Relaxed structures: CaV on amorphous ZrO2

The learned potential PET-MAD made the oxide and the electrode by melting and quenching. DFT then relaxed the atoms toward forces of 0.1 eV/Å.

A periodic stack of oxide and electrode (Ca21O84V21Zr42), relaxed in r2SCAN:
168
Lattice="10.5 0 0 0 10.5 0 0 0 24.7095" pbc="T T T"
Zr 3.969 0.064 0.412
Zr 8.007 2.086 0.381
O 0.108 5.507 0.38
Zr 6.869 8.774 0.398
Zr 3.57 3.51 0.545
O 7.343 0.159 0.915
O 7.19 4.127 0.911
O 5.767 7.061 0.963
O 1.694 2.943 1.112
Zr 9.709 6.987 1.149
O 9.627 3.075 1.215
O 2.105 10.467 1.357
O 4.44 1.78 1.616
O 10.115 0.542 1.776
O 2.779 7.881 1.762
O 5.13 9.522 1.768
O 4.005 4.865 1.914
O 8.084 8.48 2.13
O 7.63 1.96 2.541
Zr 4.511 7.7 2.572
Zr 0.717 2.215 2.683
O 8.708 5.967 2.743
Zr 8.39 10.414 2.705
O 0.107 7.936 2.797
Zr 8.041 3.977 2.907
Zr 1.778 9.128 3.034
Zr 5.458 1.467 3.366
O 9.874 3.327 3.719
O 5.901 3.473 3.753
O 1.223 0.572 3.938
O 2.224 3.255 3.854
Zr 3.803 4.826 3.91
O 6.699 10.457 3.934
O 3.559 8.936 4.021
O 5.116 6.446 4.149
O 2.389 6.147 4.226
Zr 9.063 7.441 4.164
O 9.211 9.706 4.494
O 4.198 1.474 4.855
O 7.994 4.417 4.949
O 1.209 8.666 5.19
O 7.487 7.898 5.329
O 10.07 6.245 5.414
Zr 2.417 2.533 5.748
Zr 9.977 4.095 5.694
O 4.177 3.917 5.815
Zr 0.395 10.491 5.802
Zr 6.338 3.665 5.85
Zr 7.417 9.996 5.865
O 0.305 2.156 5.968
Zr 1.609 6.684 5.958
O 7.026 1.68 6.095
Zr 3.235 9.157 6.173
O 5.426 9.496 6.276
Zr 5.719 7.264 6.351
O 1.42 4.541 6.478
O 3.648 6.865 6.62
O 2.37 0.621 6.656
O 6.243 5.37 6.965
O 9.222 10.336 7.01
Ca 4.889 1.122 7.085
O 9.165 3.954 7.505
Ca 4.094 4.813 7.941
Ca 8.482 1.796 7.953
V 3.418 7.778 8.416
V 5.633 9.211 8.434
Ca 0.661 4.553 8.717
Ca 7.676 5.176 8.794
Ca 8.933 8.809 8.788
Ca 1.902 0.589 8.999
V 1.412 7.897 9.723
V 5.748 7.46 9.784
Ca 5.619 2.137 10.349
V 4.108 9.5 10.316
V 3.337 6.765 10.597
V 6.505 9.499 10.781
V 10.27 6.515 11.063
V 5.462 5.821 11.63
V 7.817 7.532 11.638
V 10.458 8.823 11.63
Ca 9.462 2.619 11.721
Ca 2.504 3.743 11.784
V 2.214 9.371 11.809
V 8.192 5.703 12.108
V 4.589 8.026 12.206
V 1.758 7.055 12.505
V 0.15 5.358 13.412
Ca 4.293 0.391 13.453
V 3.714 5.938 13.5
Ca 6.201 3.641 13.698
V 9.874 7.272 13.699
Ca 8.272 10.288 13.684
V 0.982 9.093 14.051
Ca 6.412 7.288 14.429
V 3.171 8.11 14.371
Ca 1.006 2.803 15.297
V 1.628 6.77 15.28
Ca 8.629 4.987 16.146
Ca 4.089 5.06 16.777
Ca 5.56 1.48 16.88
O 10.072 3.448 16.942
Ca 9.646 8.455 16.871
Ca 2.457 10.138 16.93
O 1.895 6.38 17.333
Ca 5.588 8.159 17.827
O 4.844 3.294 18.125
O 9.53 6.334 18.083
Zr 0.589 4.788 18.215
O 7.802 8.547 18.199
O 7.517 1.893 18.332
O 9.858 10.353 18.298
O 3.28 1.182 18.422
O 3.502 8.901 18.542
O 5.8 10.369 18.466
Zr 9.831 2.13 18.616
O 4.574 6.282 18.846
Zr 6.541 3.511 19.148
Zr 2.741 7.047 19.084
Zr 7.819 10.429 19.128
Zr 2.976 3.023 19.234
Zr 8.342 7.081 19.572
O 9.532 3.844 19.696
Zr 4.247 0.01 19.769
O 1.823 5.179 19.786
O 7.228 5.291 19.906
O 1.399 8.258 20.124
Zr 0.314 10.097 20.164
O 6.408 7.726 20.331
O 9.29 1.04 20.522
O 9.117 8.793 20.525
O 4.91 4.079 20.642
O 2.204 0.117 20.84
Zr 5.446 6.028 20.986
O 6.801 10.46 20.964
O 7.261 2.695 21.072
O 4.488 1.517 21.197
O 2.356 3.155 21.261
O 3.358 6.656 21.306
O 4.185 9.129 21.316
O 8.947 6.417 21.497
Zr 8.693 4.33 21.558
Zr 1.932 5.175 21.944
Zr 2.284 8.567 21.999
Zr 6.032 8.891 22.086
Zr 8.177 0.979 22.233
Zr 2.58 1.481 22.325
O 0.103 4.533 22.303
O 0.305 9.617 22.323
Zr 5.515 2.946 22.364
O 6.828 4.797 22.459
O 1.057 7.053 22.598
Zr 9.574 7.978 22.651
O 5.696 7.014 22.818
O 7.841 9.201 23.096
O 8.892 3.093 23.283
O 6.696 1.73 23.479
O 1.016 1.751 23.532
O 2.54 9.987 23.566
O 2.306 4.323 23.744
O 3.954 1.833 23.806
O 4.914 4.281 23.887
O 5.312 9.557 23.902
O 9.21 0.733 23.972
Zr 0.283 3.684 24.263
Zr 6.441 5.596 24.385
O 8.143 6.96 24.416
Zr 0.535 10.458 24.534
O 10.281 8.556 24.629

A periodic stack of oxide and electrode (Ca21O84V21Zr42), relaxed in r2SCAN:
168
Lattice="10.5 0 0 0 10.5 0 0 0 24.4896" pbc="T T T"
O 1.271 0.911 0.079
Zr 7.477 6.188 0.139
Zr 8.852 9.534 0.102
Zr 8.387 3.007 0.162
Zr 2.247 5.856 0.234
O 5.215 10.115 0.199
O 9.329 4.88 0.313
O 9.203 1.014 0.432
Zr 2.626 2.399 0.432
O 6.649 1.77 0.861
O 5.76 7.067 0.852
O 3.258 7.458 0.98
O 6.911 4.352 1.054
O 2.924 4.339 1.441
O 7.337 9.268 1.437
O 0.819 6.475 1.603
O 4.218 1.582 1.754
Zr 5.214 3.597 1.807
O 9.918 9.335 1.946
Zr 0.157 0.931 1.985
O 8.412 6.696 1.986
O 9.382 2.958 2.057
Zr 5.987 0.235 2.157
O 1.725 2.118 2.313
Zr 9.761 5.204 2.345
Zr 4.738 7.348 2.652
O 1.706 10.085 2.665
O 4.545 9.43 2.791
O 4.776 5.279 2.938
Zr 1.141 8.155 2.889
Zr 8.25 8.408 3.192
O 6.398 2.625 3.258
Zr 3.137 0.799 3.491
O 0.826 4.724 3.608
Zr 2.787 4.791 3.714
O 2.845 7.016 3.655
O 6.478 7.341 3.675
O 7.413 10.469 3.663
Zr 8.345 2.634 3.83
O 3.828 3.03 3.91
O 10.026 7.573 3.939
O 9.915 1.227 4.008
O 8.738 4.508 4.135
O 4.984 0.727 4.815
O 2.067 1.288 5.211
Zr 5.37 2.747 5.221
O 7.859 8.504 5.313
Zr 6.729 6.495 5.633
O 7.431 2.044 5.682
O 2.648 5.235 5.674
Ca 0.175 5.111 5.776
Zr 2.729 7.474 5.836
Zr 7.111 10.44 5.757
Zr 0.18 1.155 5.929
O 6.146 4.521 5.89
O 4.844 7.037 6.098
Zr 3.525 0.344 6.464
O 8.612 6.038 6.53
O 0.86 7.235 6.48
Zr 9.543 8.16 6.603
O 9.044 10.431 6.642
O 10.351 2.903 6.761
O 4.332 2.475 6.927
O 3.225 8.969 7.135
O 5.747 10.433 7.231
Ca 8.093 3.699 7.335
Ca 4.236 4.885 7.305
Ca 5.305 8.34 8.1
V 8.019 6.567 8.404
Ca 1.303 2.767 8.749
Ca 5.145 1.626 8.946
Ca 1.829 8.99 8.96
Ca 8.846 10.487 9.001
V 9.654 7.543 9.376
V 6.149 5.545 9.749
V 3.715 6.54 10.094
V 0.861 5.508 10.262
V 7.345 3.57 10.668
V 3.673 4.805 10.738
V 8.724 5.468 10.715
V 7.401 7.604 10.674
V 9.845 3.317 11.29
V 9.895 7.767 11.436
V 1.676 3.94 11.87
V 1.976 6.641 11.878
Ca 1.593 0.705 11.994
V 6.305 5.627 12.005
Ca 4.89 8.526 12.343
Ca 8.249 0.485 12.45
Ca 4.884 2.627 12.649
V 10.344 5.52 12.777
V 8.2 4.122 12.922
V 8.284 6.859 12.979
V 3.509 5.475 13.377
V 10.471 2.96 13.789
Ca 0.808 8.433 14.114
V 1.868 5.12 14.154
V 9.975 4.154 15.063
Ca 6.297 5.74 15.396
Ca 7.171 2.523 15.679
Ca 4.113 9.938 15.71
Ca 7.646 9.227 15.793
Ca 3.208 3.075 16.303
O 5.415 3.862 16.416
Ca 0.153 1.208 16.69
Ca 3.286 6.388 16.66
Ca 10.256 6.544 16.804
O 8.351 0.015 17.413
O 5.536 6.268 17.652
O 7.223 2.708 17.952
O 1.635 2.602 18.077
O 3.447 4.549 18.153
O 9.125 7.905 18.193
O 1.653 6.724 18.285
Zr 6.505 0.755 18.393
Zr 5.484 4.265 18.366
O 9.884 5.253 18.646
Zr 5.256 8.072 18.551
O 0.794 10.152 18.552
Zr 8.935 3.418 18.807
O 9.785 1.535 18.938
Zr 1.567 4.606 18.885
O 4.99 2.046 19.016
Zr 2.088 8.568 18.952
Zr 9.315 9.807 19.009
O 7.337 4.892 19.494
Zr 8.534 6.619 19.663
O 5.436 9.942 19.654
Zr 1.218 1.507 19.754
O 6.718 7.583 19.931
O 3.804 7.755 20.034
O 7.85 0.215 20.15
O 0.303 3.464 20.29
O 2.571 10.47 20.484
O 8.103 2.785 20.609
Zr 4.304 1.028 20.659
O 4.955 4.762 20.672
O 2.768 2.566 20.766
O 8.934 8.423 20.79
O 2.123 5.182 20.929
O 1.155 8.077 20.905
Zr 6.784 9.15 21.317
O 9.522 5.851 21.357
O 0.247 0.739 21.545
Zr 6.714 4.005 21.453
Zr 2.802 7.078 21.582
Zr 8.796 1.35 21.833
O 5.171 2.592 21.813
Zr 3.616 3.958 22.048
O 5.476 0.069 22.057
Zr 0.316 4.426 22.137
Zr 10.134 7.664 22.31
O 6.021 7.904 22.698
O 8.049 10.164 22.764
Zr 1.732 10.42 22.797
O 9.708 2.955 22.931
O 7.196 5.107 22.944
O 2.991 8.746 22.895
O 7.29 2.31 22.977
O 3.683 5.97 23.119
O 0.991 6.306 23.085
O 3.323 1.22 23.162
O 1.906 3.859 23.482
O 0.211 9.217 23.511
Zr 5.48 1.419 23.647
O 8.665 7.614 23.751
Zr 4.67 8.326 24.049
O 4.538 3.243 24.232

A periodic stack of oxide and electrode (Ca21O84V21Zr42), relaxed in r2SCAN:
168
Lattice="10.5 0 0 0 10.5 0 0 0 24.7257" pbc="T T T"
O 4.645 2.373 0.031
Zr 3.596 7.212 0.268
Zr 8.816 8.988 0.311
Zr 7.166 5.572 0.411
O 2.663 0.387 0.541
O 4.826 8.9 0.563
O 8.625 2.173 0.736
Zr 9.975 3.868 0.738
O 5.158 6.026 0.734
O 1.257 2.597 0.83
O 1.896 8.222 0.913
O 0.044 10.377 1.134
Zr 6.517 2.129 1.195
O 7.309 7.681 1.168
O 9.793 7.687 1.499
O 6.363 4.034 1.692
O 0.965 4.874 1.669
O 5.311 0.626 1.769
O 7.937 10.085 1.801
O 8.676 5.114 1.903
O 3.45 3.906 1.986
Zr 1.935 9.88 2.139
Zr 0.963 6.778 2.175
Zr 6.016 9.259 2.248
Zr 9.438 1.065 2.489
O 3.229 6.689 2.455
O 9.926 3.026 2.829
Zr 5.011 5.364 2.756
Zr 1.816 3.145 2.965
Zr 8.222 6.939 3.005
O 7.49 1.886 3.152
O 3.658 9.59 3.243
O 1.124 0.979 3.358
O 5.846 7.527 3.517
Zr 7.869 3.933 3.556
O 10.187 6.405 3.697
O 1.385 8.344 3.666
O 5.842 3.919 4.055
O 6.138 10.175 4.176
O 3.4 2.33 4.28
O 9.26 0.397 4.37
O 1.428 4.392 4.419
Zr 3.32 7.504 4.411
O 7.866 5.634 4.631
O 4.133 5.64 4.729
O 8.477 8.204 4.742
Zr 4.11 0.486 4.777
Zr 7.512 1.152 5.244
Zr 10.487 7.55 5.301
Zr 0.467 0.681 5.543
Zr 6.493 8.389 5.455
O 8.143 3.127 5.572
Zr 4.583 3.735 5.598
O 4.356 8.715 5.723
O 1.945 6.96 5.849
O 5.395 1.663 5.927
O 2.594 0.354 6.131
O 0.275 9.315 6.318
Zr 1.123 4.549 6.355
O 0.639 2.542 6.468
O 9.984 6.005 6.641
O 7.046 10.021 6.572
Zr 7.794 5.214 6.739
O 6.792 7.04 6.893
O 2.984 4.044 6.969
O 5.92 4.296 7.035
Ca 2.561 8.797 7.318
Ca 8.885 9.464 7.721
Ca 5.705 0.589 8.046
Ca 2.388 1.945 7.969
Ca 9.33 2.374 7.985
V 10.024 6.02 8.777
V 6.389 3.852 8.918
Ca 3.361 5.094 9.017
Ca 6.258 7.17 9.144
V 7.987 4.608 9.663
V 0.631 9.089 9.69
V 0.603 3.987 10.043
V 4.682 2.283 10.391
V 9.151 7.755 10.379
V 2.467 0.298 10.612
V 7.343 2.087 10.61
V 1.065 6.679 10.586
V 3.166 8.253 10.56
V 4.553 9.456 10.597
V 0.456 1.344 10.712
V 7.055 10.072 10.656
V 8.821 10.345 10.946
V 2.388 2.708 11.419
V 9.034 2.732 11.359
V 9.569 5.655 11.391
V 0.733 9.137 11.622
V 4.752 1.47 12.017
V 0.424 3.904 12.276
Ca 3.128 5.56 12.628
Ca 6.669 4.265 12.744
Ca 7.01 7.846 12.736
Ca 3.585 9.405 13.567
Ca 7.342 0.796 13.657
Ca 0.545 1.056 13.764
Ca 0.004 7.437 13.916
Ca 3.55 2.651 15.39
Ca 10.385 4.316 15.778
Ca 2.903 6.311 16.329
Ca 7.061 6.645 16.456
Ca 8.966 9.656 16.646
Ca 7.372 2.674 16.919
Ca 2.294 9.787 17.097
O 2.949 2.051 17.694
O 7.535 4.857 17.75
O 4.652 9.893 17.925
O 0.147 4.412 18.105
O 2.16 7.674 18.103
O 0.244 9.777 18.061
O 3.524 5.06 18.205
O 5.709 7.01 18.353
Zr 1.978 3.64 18.539
O 7.971 0.039 18.62
O 5.666 2.653 18.636
Zr 5.616 4.923 18.844
Zr 4.25 1.003 18.939
O 8.686 2.593 18.89
Zr 6.339 9.095 19.015
Zr 8.992 4.75 19.239
Zr 0.413 7.961 19.22
Zr 9.885 0.736 19.309
Zr 3.729 6.992 19.391
O 0.756 2.177 19.868
O 2.847 0.087 20.054
O 5.823 0.408 20.076
Zr 7.116 1.967 20.057
O 9.783 6.521 20.228
O 7.037 4.336 20.278
O 2.256 4.245 20.522
O 4.739 8.412 20.482
O 10.275 9.457 20.475
O 4.735 5.505 20.716
O 2.064 7.588 20.767
O 7.315 8.562 20.833
O 8.659 0.983 21.231
O 9.449 4.128 21.252
Zr 0.801 3.234 21.65
Zr 2.929 9.342 21.573
O 6.564 2.421 21.92
Zr 8.867 9.413 21.934
Zr 3.004 5.683 22
Zr 6.059 4.41 22.192
Zr 9.709 5.985 22.348
Zr 5.896 8.148 22.328
O 0.986 5.211 22.455
O 4.62 9.913 22.672
O 1.621 10.161 22.802
O 4.21 4.227 22.897
O 6.707 6.258 22.914
O 3.919 7.427 22.889
O 9.721 7.914 22.998
O 2.106 2.441 23.085
Zr 8.11 1.92 23.252
O 10.107 2.64 23.422
O 7.35 8.959 23.422
O 9.369 0.104 23.606
O 7.123 3.755 23.921
Zr 0.878 0.962 24.105
O 6.666 0.908 24.224
O 9.204 5.346 24.196
O 2.642 5.591 24.309
Zr 4.59 0.341 24.473
Zr 3.071 3.592 24.648
